Relaxed point defects in MgHg2CdTe4 (I-42m)

Each is one defect in a periodic cell, named by the atoms that it adds and removes. Nearby atoms may have rearranged, and its site needn't be the most stable one. Unless it was free, the lattice is the bulk crystal's, which may come from another functional.

One interstitial H atom (Cd6HHg12Mg6Te24, charge +1), loosely relaxed in HSE06:
49
Lattice="3.2563 -9.7689 -6.4768 3.2563 9.7689 -6.4768 9.7689 -3.2563 6.4768" pbc="T T T"
Hg 6.473 -3.317 -9.804
Hg 6.282 3.451 -9.531
Hg 10.179 -0.423 -9.256
Te 4.858 -4.867 -8.077
Te 4.806 1.614 -8.061
Te 8.063 -1.706 -8.047
Cd 6.586 -6.474 -6.53
Mg 9.685 3.234 -6.471
Cd 6.418 6.481 -6.475
Mg 9.711 -3.292 -6.448
Cd 6.499 0.04 -6.438
Cd 13.009 -0.002 -6.428
Te 4.543 -7.898 -5.063
Te 14.641 -4.87 -4.889
Te 11.329 -1.651 -4.891
Te 4.847 -1.647 -4.895
Te 4.848 4.8 -4.879
Te 8.134 -4.886 -4.829
Te 8.143 1.637 -4.839
H 5.41 -8.93 -4.051
Hg 9.846 -6.508 -3.275
Hg 12.979 -3.259 -3.279
Hg 3.229 -0.016 -3.266
Hg 9.738 6.476 -3.287
Hg 6.493 -3.211 -3.243
Hg 9.763 -0.017 -3.204
Hg 6.513 3.246 -3.186
Hg 12.941 3.298 -3.228
Te 11.33 -11.395 -1.639
Te 8.155 -8.061 -1.565
Te 4.887 -4.864 -1.586
Te 11.411 -4.895 -1.594
Te 1.581 -1.61 -1.615
Te 8.101 -1.614 -1.581
Te 4.881 1.575 -1.607
Te 11.394 1.612 -1.594
Te 8.096 4.927 -1.59
Mg 12.899 6.461 -0.112
Mg 13.02 -6.51 -0.015
Cd 9.744 -3.271 0
Mg 6.515 0.02 0.001
Mg 12.97 -0.024 0.003
Cd 9.742 3.26 -0.016
Te 4.875 -1.633 1.541
Te 11.353 -8.053 1.588
Te 8.07 -4.917 1.559
Te 11.376 -1.628 1.603
Te 8.138 1.59 1.592
Hg 9.771 -0.017 3.261

One interstitial H atom (Cd6HHg12Mg6Te24, atomic moments summing to 0.6 μB), loosely relaxed in HSE06:
49
Lattice="3.2563 -9.7689 -6.4768 3.2563 9.7689 -6.4768 9.7689 -3.2563 6.4768" pbc="T T T"
Hg 6.504 -3.258 -9.752
Hg 9.852 -0.164 -9.541
Hg 6.386 3.36 -9.544
Te 4.818 -4.829 -8.136
Te 8.097 -1.751 -7.972
Te 4.829 1.609 -8.034
Cd 6.535 -6.419 -6.562
Mg 9.768 3.228 -6.454
Cd 6.494 6.502 -6.455
Mg 9.749 -3.313 -6.416
Cd 6.508 -0.013 -6.432
Cd 13.049 -0.003 -6.404
Te 4.472 -7.792 -5.191
Te 14.659 -4.85 -4.892
Te 11.358 -1.655 -4.866
Te 4.827 -1.648 -4.858
Te 8.143 1.646 -4.857
Te 4.853 4.84 -4.879
Te 8.143 -4.913 -4.825
H 5.526 -8.908 -4.201
Hg 9.714 6.453 -3.281
Hg 9.77 -6.57 -3.198
Hg 6.488 -3.257 -3.247
Hg 12.997 -3.272 -3.245
Hg 3.193 -0.023 -3.225
Hg 9.749 -0.016 -3.222
Hg 6.486 3.237 -3.206
Hg 12.976 3.261 -3.233
Te 11.302 -11.415 -1.657
Te 4.918 -4.901 -1.56
Te 11.402 -4.905 -1.593
Te 1.575 -1.628 -1.571
Te 8.097 -1.618 -1.597
Te 4.86 1.588 -1.591
Te 11.392 1.603 -1.586
Te 8.094 4.887 -1.582
Te 8.161 -8.133 -1.513
Mg 12.903 6.503 -0.113
Mg 13.014 -6.51 -0.002
Cd 9.751 -3.259 -0.003
Mg 6.494 -0.007 -0.001
Mg 12.991 -0.008 0.013
Cd 9.753 3.254 0.012
Te 11.397 -8.075 1.633
Te 8.11 -4.912 1.591
Te 4.917 -1.649 1.57
Te 11.383 -1.615 1.607
Te 8.1 1.602 1.587
Hg 9.72 -0.026 3.247

One interstitial H atom (Cd6HHg12Mg6Te24, charge -1), relaxed in HSE06:
49
Lattice="3.2563 -9.7689 -6.4768 3.2563 9.7689 -6.4768 9.7689 -3.2563 6.4768" pbc="T T T"
Hg 6.605 -3.258 -9.508
Te 4.872 -4.906 -8.03
Te 8.255 -1.575 -7.984
Te 4.906 1.734 -7.978
Mg 3.274 -3.246 -6.485
Cd 6.444 -6.606 -6.411
Mg 9.739 -3.26 -6.37
Cd 6.527 0.021 -6.436
Mg 3.256 3.282 -6.386
Te 4.704 -8.355 -5.055
Te 4.882 -1.647 -4.867
Te 8.192 1.67 -4.854
Te 8.11 -4.915 -4.85
Te 11.419 -1.666 -4.833
Te 4.87 4.921 -4.833
Te 14.692 -4.812 -4.509
Hg 6.467 -9.693 -3.33
Hg 3.326 -6.62 -3.349
Hg 9.872 -6.612 -3.339
Hg 6.508 -3.273 -3.188
Hg 3.274 0.017 -3.213
Hg 9.774 -0.029 -3.226
Hg 13.105 3.166 -3.23
Hg 6.519 3.274 -3.228
Hg 12.972 -3.19 -2.988
Te 11.413 -11.294 -1.675
Te 8.124 -8.106 -1.649
Te 4.893 -4.976 -1.609
Te 1.682 -1.666 -1.621
Te 8.124 -1.616 -1.558
Te 4.922 1.627 -1.577
Te 11.458 1.55 -1.592
Te 8.037 4.998 -1.593
Te 11.329 -4.924 -1.52
H 11.493 5.03 -1.293
Cd 10.317 3.838 -0.384
Mg 12.622 6.137 -0.265
Cd 9.739 -9.772 -0.032
Mg 6.568 -6.497 0.012
Cd 3.3 -3.281 -0.006
Mg 6.603 0.096 0.036
Cd 9.702 -3.288 0.105
Te 8.306 1.83 1.374
Te 11.451 -8.166 1.547
Te 4.911 -1.537 1.524
Te 11.4 -1.609 1.629
Te 8.085 -4.921 1.709
Hg 9.697 0.164 3.115
Hg 6.431 -3.142 3.27
